Relaxed structures: I4/mmm La2BiO2(101) on F-43m CdS(110)

5 cells of La2BiO2(101) on 6 of CdS(110), with [1-5-1] along [1-1-4]; the film is strained by +0.1% and −2.3% in the plane and +1.4% along its normal. The learned potential PET-MAD placed the film on the substrate, for up to three pairs of terminations. DFT then relaxed up to 6 Å on each side of the interface, with the rest of the substrate held and the rest of the film rigid, and the same atoms of each slab alone.

The interface (15 Bi, 66 Cd, 30 La, 30 O and 66 S atoms), relaxed in r2SCAN+rVV10:
207
Lattice="4.1451 11.7241 0 -12.4352 0 0 0 0 46.08" pbc="T T F"
S -10.355 1.59 6.701
S -6.21 1.59 6.701
S -2.065 1.59 6.701
S -6.21 7.452 6.701
S -2.065 7.452 6.701
S 2.08 7.452 6.701
Cd -8.283 0.443 7.35
Cd -4.138 0.443 7.35
Cd 0.007 0.443 7.35
Cd -8.283 6.305 7.35
Cd -4.138 6.305 7.35
Cd 0.007 6.305 7.35
Cd -10.358 2.964 8.798
Cd -6.213 2.964 8.798
Cd -2.068 2.964 8.798
Cd -6.213 8.827 8.798
Cd -2.067 8.827 8.798
Cd 2.078 8.827 8.798
S -8.285 4.418 8.967
S -4.14 4.418 8.967
S 0.005 4.418 8.967
S -8.285 10.28 8.967
S -4.14 10.28 8.967
S 0.005 10.28 8.967
S -10.359 1.511 10.938
S -6.214 1.511 10.938
S -2.069 1.511 10.938
S -6.214 7.373 10.938
S -2.069 7.373 10.938
S 2.076 7.373 10.938
Cd -8.287 0.048 11.033
Cd -4.142 0.048 11.033
Cd 0.003 0.048 11.033
Cd -8.287 5.91 11.033
Cd -4.142 5.91 11.033
Cd 0.003 5.91 11.033
Cd -10.363 2.931 13.043
Cd -6.218 2.931 13.043
Cd -2.073 2.931 13.043
S -8.29 4.396 13.043
S -4.145 4.396 13.043
S 0 4.396 13.043
Cd -6.218 8.793 13.043
Cd -2.073 8.793 13.043
Cd 2.072 8.793 13.043
S -8.29 10.258 13.043
S -4.145 10.258 13.043
S 0 10.258 13.043
Cd -8.29 0 15.116
Cd -4.145 0 15.116
Cd 0 0 15.116
S -10.363 1.466 15.116
S -6.218 1.466 15.116
S -2.072 1.466 15.116
Cd -8.29 5.862 15.116
Cd -4.145 5.862 15.116
Cd 0 5.862 15.116
S -6.218 7.327 15.116
S -2.073 7.327 15.116
S 2.072 7.327 15.116
Cd -10.363 2.931 17.188
Cd -6.218 2.931 17.188
Cd -2.073 2.931 17.188
S -8.29 4.396 17.188
S -4.145 4.396 17.188
S 0 4.396 17.188
Cd -6.218 8.793 17.188
Cd -2.073 8.793 17.188
Cd 2.072 8.793 17.188
S -8.29 10.258 17.188
S -4.145 10.258 17.188
S 0 10.258 17.188
Cd -8.29 0 19.261
Cd -4.145 0 19.261
Cd 0 0 19.261
S -10.363 1.466 19.261
S -6.218 1.466 19.261
S -2.072 1.466 19.261
Cd -8.29 5.862 19.261
Cd -4.145 5.862 19.261
Cd 0 5.862 19.261
S -6.218 7.327 19.261
S -2.073 7.327 19.261
S 2.072 7.327 19.261
Cd -10.363 2.931 21.333
Cd -6.218 2.931 21.333
Cd -2.073 2.931 21.333
S -8.29 4.396 21.333
S -4.145 4.396 21.333
S 0 4.396 21.333
Cd -6.218 8.793 21.333
Cd -2.073 8.793 21.333
Cd 2.072 8.793 21.333
S -8.29 10.258 21.333
S -4.145 10.258 21.333
S 0 10.258 21.333
S -10.378 1.173 23.095
Cd -8.217 5.959 23.306
Cd 0.039 5.993 23.3
S -2.08 7.316 23.347
Cd -4.176 5.861 23.397
S -6.196 7.423 23.448
Cd 0.019 11.699 23.419
S -6.224 1.405 23.468
S -2.126 1.546 23.501
S 2.141 7.405 23.48
Cd -4.092 11.589 23.496
Cd 4.006 11.67 23.523
Cd -10.091 2.923 24.81
S -8.053 4.293 25.221
S 0.239 4.318 25.182
Cd -2.098 3.314 25.429
S -4.403 4.331 25.444
Cd -6.444 9.024 25.423
Cd -1.945 8.706 25.526
S -4.087 10.02 25.465
Cd 2.236 8.801 25.614
S 0.092 10.256 25.593
Cd -6.251 2.498 25.769
S -8.4 10.545 25.826
S -9.787 1.302 26.757
Cd -4.441 6.38 26.937
S -1.907 6.597 26.869
Cd -3.605 0.398 27.2
Cd -8.332 5.701 27.201
Cd 0.582 2.62 27.356
S -6.588 7.539 27.532
Cd 0.35 5.353 27.743
S 2.163 7.232 27.714
S -1.948 2.226 27.803
Cd -4.628 10.723 27.917
S -5.822 1.481 28.1
O -8.159 4.227 28.976
O 1.589 11.089 28.995
O -4.538 6.061 29.236
La 3.899 11.476 29.236
O -1.525 8.795 29.288
O -11.431 1.622 29.382
La -9.123 2.069 29.421
La -5.856 4.246 29.512
La 0.662 9.062 29.468
La -2.372 6.67 29.676
La -5.811 7.824 30.589
La -3.473 0.904 30.675
La -0.1 3.166 30.688
La -9.231 5.591 30.652
La -2.613 10.26 30.692
O -1.168 1.04 30.956
O -10.184 3.501 30.988
O -6.882 5.778 30.962
O -3.582 8.13 31.044
O -0.295 10.56 31.048
Bi -8.985 9.038 31.906
Bi -6.701 1.918 32.101
Bi -3.338 4.204 32.105
Bi 0.09 6.643 32.102
Bi -5.974 11.183 32.064
O -8.885 5.106 32.948
O -3.097 0.393 32.97
O 0.242 2.715 32.968
O -5.557 7.393 32.959
O -2.253 9.759 32.998
La -0.785 0.619 33.288
La -9.877 2.987 33.294
La -6.566 5.323 33.304
La -3.257 7.652 33.349
La 0.062 10.015 33.314
La -4.064 1.774 34.671
La -0.748 4.119 34.671
La -9.867 6.464 34.671
La -6.551 8.809 34.671
La -3.235 11.153 34.671
O -1.751 2.013 34.932
O -10.87 4.358 34.932
O -7.554 6.702 34.932
O -4.238 9.047 34.932
O -0.922 11.392 34.932
Bi -10.579 0.431 36.157
Bi -7.263 2.776 36.157
Bi -3.947 5.121 36.157
Bi -0.631 7.465 36.157
Bi 2.685 9.81 36.157
O -3.72 1.281 36.934
O -0.404 3.626 36.934
O -9.523 5.971 36.934
O -6.207 8.316 36.934
O -2.891 10.66 36.934
La -1.374 1.479 37.255
La -10.493 3.824 37.255
La -7.178 6.169 37.255
La -3.861 8.514 37.255
La -0.545 10.858 37.255
La -7.797 0.009 38.849
La -4.481 2.354 38.849
La -1.165 4.699 38.849
La 2.151 7.044 38.849
La -6.968 9.389 38.849
O -5.557 0.358 39.007
O -2.241 2.703 39.007
O 1.075 5.048 39.007
O -8.044 7.392 39.007
O -4.728 9.737 39.007
Bi -11.03 1.058 39.083
Bi -7.714 3.403 39.083
Bi -4.397 5.747 39.083
Bi -1.081 8.092 39.083
Bi 2.235 10.437 39.083

The strained slab of I4/mmm La2BiO2(101) alone (15 Bi, 30 La and 30 O atoms), relaxed in r2SCAN+rVV10:
75
Lattice="4.1451 11.7241 0 -12.4352 0 0 0 0 23.04" pbc="T T F"
O -11.767 1.811 6.579
O -8.44 4.135 6.584
O -5.124 6.479 6.585
O -1.824 8.84 6.58
O 1.488 11.198 6.578
La -9.516 2.132 7.013
La -6.189 4.47 7.023
La -2.874 6.826 7.016
La 0.429 9.183 7.005
La 3.741 11.527 7.003
La -3.649 0.877 8.293
La -0.326 3.22 8.291
La -9.44 5.553 8.287
La -6.127 7.894 8.286
La -2.821 10.247 8.291
O -1.331 1.117 8.534
O -10.445 3.454 8.538
O -7.127 5.795 8.539
O -3.812 8.142 8.539
O -0.503 10.495 8.535
Bi -6.858 1.894 9.236
Bi -3.542 4.239 9.237
Bi -0.209 6.595 9.216
Bi 3.093 8.931 9.21
Bi -6.04 11.264 9.214
O -3.267 0.337 10.48
O 0.047 2.686 10.48
O -9.072 5.029 10.481
O -5.756 7.373 10.481
O -2.442 9.719 10.48
La -0.951 0.579 10.908
La -10.067 2.922 10.912
La -6.751 5.264 10.915
La -3.438 7.609 10.914
La -0.123 9.957 10.908
La -4.317 1.827 12.096
La -1.002 4.172 12.096
La -10.121 6.517 12.096
La -6.805 8.861 12.096
La -3.489 11.206 12.096
O -2.004 2.066 12.357
O 1.312 4.41 12.357
O -7.807 6.755 12.357
O -4.491 9.1 12.357
O -1.175 11.445 12.357
Bi -10.832 0.484 13.582
Bi -7.516 2.829 13.582
Bi -4.2 5.173 13.582
Bi -0.884 7.518 13.582
Bi 2.432 9.863 13.582
O -3.973 1.334 14.359
O -0.657 3.679 14.359
O -9.776 6.024 14.359
O -6.46 8.368 14.359
O -3.144 10.713 14.359
La -1.628 1.532 14.679
La -10.747 3.877 14.679
La -7.431 6.222 14.679
La -4.115 8.566 14.679
La -0.799 10.911 14.679
La -8.051 0.062 16.274
La -4.735 2.407 16.274
La -1.419 4.752 16.274
La 1.897 7.097 16.274
La -7.222 9.441 16.274
O -5.811 0.411 16.432
O -2.495 2.756 16.432
O 0.821 5.1 16.432
O -8.298 7.445 16.432
O -4.982 9.79 16.432
Bi -11.283 1.111 16.508
Bi -7.967 3.455 16.508
Bi -4.651 5.8 16.508
Bi -1.335 8.145 16.508
Bi 1.981 10.49 16.508

The interface (15 Bi, 66 Cd, 30 La, 30 O and 66 S atoms), relaxed in r2SCAN+rVV10:
207
Lattice="4.1451 11.7241 0 -12.4352 0 0 0 0 48" pbc="T T F"
S -10.355 1.59 7.193
S -6.21 1.59 7.193
S -2.065 1.59 7.193
S -6.21 7.452 7.193
S -2.065 7.452 7.193
S 2.08 7.452 7.193
Cd -8.283 0.443 7.842
Cd -4.138 0.443 7.842
Cd 0.007 0.443 7.842
Cd -8.283 6.305 7.842
Cd -4.138 6.305 7.842
Cd 0.007 6.305 7.842
Cd -10.358 2.964 9.29
Cd -6.213 2.964 9.29
Cd -2.068 2.964 9.29
Cd -6.213 8.827 9.29
Cd -2.067 8.827 9.29
Cd 2.078 8.827 9.29
S -8.285 4.418 9.459
S -4.14 4.418 9.459
S 0.005 4.418 9.459
S -8.285 10.28 9.459
S -4.14 10.28 9.459
S 0.005 10.28 9.459
S -10.359 1.511 11.43
S -6.214 1.511 11.43
S -2.069 1.511 11.43
S -6.214 7.373 11.43
S -2.069 7.373 11.43
S 2.076 7.373 11.43
Cd -8.287 0.048 11.525
Cd -4.142 0.048 11.525
Cd 0.003 0.048 11.525
Cd -8.287 5.91 11.525
Cd -4.142 5.91 11.525
Cd 0.003 5.91 11.525
Cd -10.363 2.931 13.535
Cd -6.218 2.931 13.535
Cd -2.073 2.931 13.535
S -8.29 4.396 13.535
S -4.145 4.396 13.535
S 0 4.396 13.535
Cd -6.218 8.793 13.535
Cd -2.073 8.793 13.535
Cd 2.072 8.793 13.535
S -8.29 10.258 13.535
S -4.145 10.258 13.535
S 0 10.258 13.535
Cd -8.29 0 15.607
Cd -4.145 0 15.607
Cd 0 0 15.607
S -10.363 1.466 15.607
S -6.218 1.466 15.607
S -2.072 1.466 15.607
Cd -8.29 5.862 15.607
Cd -4.145 5.862 15.607
Cd 0 5.862 15.607
S -6.218 7.327 15.607
S -2.073 7.327 15.607
S 2.072 7.327 15.607
Cd -10.363 2.931 17.68
Cd -6.218 2.931 17.68
Cd -2.073 2.931 17.68
S -8.29 4.396 17.68
S -4.145 4.396 17.68
S 0 4.396 17.68
Cd -6.218 8.793 17.68
Cd -2.073 8.793 17.68
Cd 2.072 8.793 17.68
S -8.29 10.258 17.68
S -4.145 10.258 17.68
S 0 10.258 17.68
Cd -8.29 0 19.752
Cd -4.145 0 19.752
Cd 0 0 19.752
S -10.363 1.466 19.752
S -6.218 1.466 19.752
S -2.072 1.466 19.752
Cd -8.29 5.862 19.752
Cd -4.145 5.862 19.752
Cd 0 5.862 19.752
S -6.218 7.327 19.752
S -2.073 7.327 19.752
S 2.072 7.327 19.752
Cd -10.363 2.931 21.825
Cd -6.218 2.931 21.825
Cd -2.073 2.931 21.825
S -8.29 4.396 21.825
S -4.145 4.396 21.825
S 0 4.396 21.825
Cd -6.218 8.793 21.825
Cd -2.073 8.793 21.825
Cd 2.072 8.793 21.825
S -8.29 10.258 21.825
S -4.145 10.258 21.825
S 0 10.258 21.825
Cd -8.208 5.911 23.823
Cd -8.339 0.025 23.874
Cd -4.164 0 23.872
S -10.436 1.448 23.871
S -6.238 1.448 23.914
S -2.088 1.45 23.887
Cd -4.116 5.901 23.867
Cd 0.036 5.933 23.854
S -6.17 7.396 23.933
S -2.053 7.388 23.919
S 2.138 7.361 23.914
Cd 4.095 11.66 23.949
S -8.22 4.231 25.744
Cd -10.439 2.956 25.891
Cd -1.995 2.967 25.93
S -4.092 4.377 25.863
Cd -6.078 2.863 26.046
S -0.017 4.513 25.951
Cd -6.291 8.842 26.04
Cd 2.095 8.819 26.026
Cd -2.179 8.894 25.965
S -0.01 10.249 25.969
S -4.241 10.38 26.036
S -8.31 10.348 26.116
Cd -8.521 6.025 27.37
Cd -3.796 0.357 27.611
Cd -8.206 0.447 27.79
Cd -0.436 6.085 27.903
S -1.705 1.543 28.002
Cd -4.405 5.73 28.028
S 1.842 7.204 27.979
S -6.476 7.262 28.004
S -2.512 7.518 28.041
Cd -12.011 0.142 28.236
S -5.939 1.489 28.231
S -10.178 1.969 28.157
Bi -4.437 3.775 30.074
La -3.788 8.863 30.503
Bi -7.016 10.333 30.632
La -10.585 4.323 30.699
O -8.353 4.719 30.731
Bi -1.706 5.589 30.672
Bi -8.655 0.512 30.832
O -2.927 0.213 30.948
La -1.71 2.157 30.933
O 0.512 2.537 30.946
La -7.309 6.78 30.894
O -1.743 9.756 30.917
O -5.1 7.152 30.983
Bi 1.899 7.756 30.97
La -5.137 0.117 31.271
La -7.567 3.577 32.598
La -11.109 1.371 32.737
La -4.292 5.973 32.736
La -0.982 8.439 32.667
La 2.224 10.707 32.651
O -9.944 3.478 32.856
O -6.674 5.73 32.932
O -3.311 8.165 32.889
O -0.983 1.118 32.985
O -0.103 10.595 33.053
Bi -0.957 5.027 33.768
Bi -7.867 0.203 33.879
Bi -4.417 2.647 34.045
Bi 2.22 7.327 34.019
Bi -7.079 9.556 33.963
O -8.021 4.158 34.917
O -11.404 1.912 35.023
O -4.736 6.571 34.993
O -1.414 8.914 34.996
O 1.881 11.248 34.998
La -3.734 8.688 35.145
La -1.332 1.657 35.249
La -10.333 3.987 35.154
La -7.057 6.29 35.183
La -0.45 11.076 35.292
La -10.351 0.43 36.493
La -7.035 2.775 36.493
La -3.719 5.12 36.493
La -0.403 7.465 36.493
La 2.914 9.809 36.493
O -0.244 0.201 36.906
O -9.363 2.546 36.906
O -6.047 4.891 36.906
O -2.731 7.236 36.906
O 0.585 9.581 36.906
Bi -3.795 1.696 38.223
Bi -0.479 4.041 38.223
Bi -9.598 6.386 38.223
Bi -6.282 8.73 38.223
Bi -2.966 11.075 38.223
O -10.716 0.939 38.857
O -7.4 3.283 38.857
O -4.084 5.628 38.857
O -0.768 7.973 38.857
O 2.548 10.318 38.857
La -0.597 0.698 39.119
La -9.716 3.043 39.119
La -6.4 5.388 39.119
La -3.084 7.732 39.119
La 0.232 10.077 39.119
La -6.479 1.989 40.41
La -3.164 4.334 40.41
La 0.153 6.679 40.41
La -8.967 9.024 40.41
La -5.651 11.369 40.41
O -8.732 1.649 40.824
O -5.416 3.994 40.824
O -2.1 6.339 40.824
O 1.216 8.684 40.824
O -7.903 11.028 40.824

The strained slab of I4/mmm La2BiO2(101) alone (15 Bi, 30 La and 30 O atoms), relaxed in r2SCAN+rVV10:
75
Lattice="4.1451 11.7241 0 -12.4352 0 0 0 0 24" pbc="T T F"
Bi -8.192 0.991 7.098
Bi -4.894 3.34 7.092
Bi -1.594 5.695 7.074
Bi 1.728 8.041 7.08
Bi -7.377 10.375 7.089
O -2.73 0.31 7.171
O 0.572 2.658 7.182
O -8.562 4.997 7.179
O -5.244 7.34 7.168
O -1.917 9.682 7.163
La -7.483 6.989 7.336
La -4.153 9.326 7.317
La -0.821 11.665 7.313
La -1.666 2.31 7.355
La 1.633 4.657 7.36
La -10.982 1.413 8.924
La -7.681 3.761 8.928
La -4.371 6.107 8.922
La -1.047 8.452 8.921
La 2.283 10.796 8.924
O -0.913 1.238 9.267
O -10.038 3.583 9.269
O -6.731 5.936 9.261
O -3.416 8.285 9.254
O -0.093 10.625 9.25
Bi -1.129 5.037 10.038
Bi 2.192 7.385 10.045
Bi -7.747 0.351 10.07
Bi -4.435 2.695 10.056
Bi -6.919 9.732 10.062
O -11.37 1.953 11.25
O -4.742 6.641 11.247
O -1.421 8.986 11.244
O 1.895 11.33 11.247
O -8.058 4.302 11.252
La -1.27 1.739 11.492
La -10.394 4.086 11.495
La -7.08 6.434 11.491
La -3.763 8.778 11.483
La -0.443 11.118 11.481
La -10.335 0.49 12.702
La -7.019 2.835 12.702
La -3.703 5.18 12.702
La -0.387 7.524 12.702
La 2.929 9.869 12.702
O -0.228 0.261 13.114
O -9.348 2.606 13.114
O -6.032 4.951 13.114
O -2.715 7.296 13.114
O 0.601 9.641 13.114
Bi -3.779 1.756 14.432
Bi -0.463 4.101 14.432
Bi -9.582 6.446 14.432
Bi -6.266 8.79 14.432
Bi -2.95 11.135 14.432
O -10.7 0.999 15.066
O -7.384 3.343 15.066
O -4.068 5.688 15.066
O -0.752 8.033 15.066
O 2.564 10.378 15.066
La -0.582 0.758 15.328
La -9.701 3.103 15.328
La -6.385 5.448 15.328
La -3.069 7.792 15.328
La 0.247 10.137 15.328
La -6.464 2.049 16.619
La -3.148 4.394 16.619
La 0.168 6.739 16.619
La -8.951 9.084 16.619
La -5.635 11.429 16.619
O -8.716 1.709 17.032
O -5.4 4.054 17.032
O -2.084 6.399 17.032
O 1.232 8.743 17.032
O -7.887 11.088 17.032
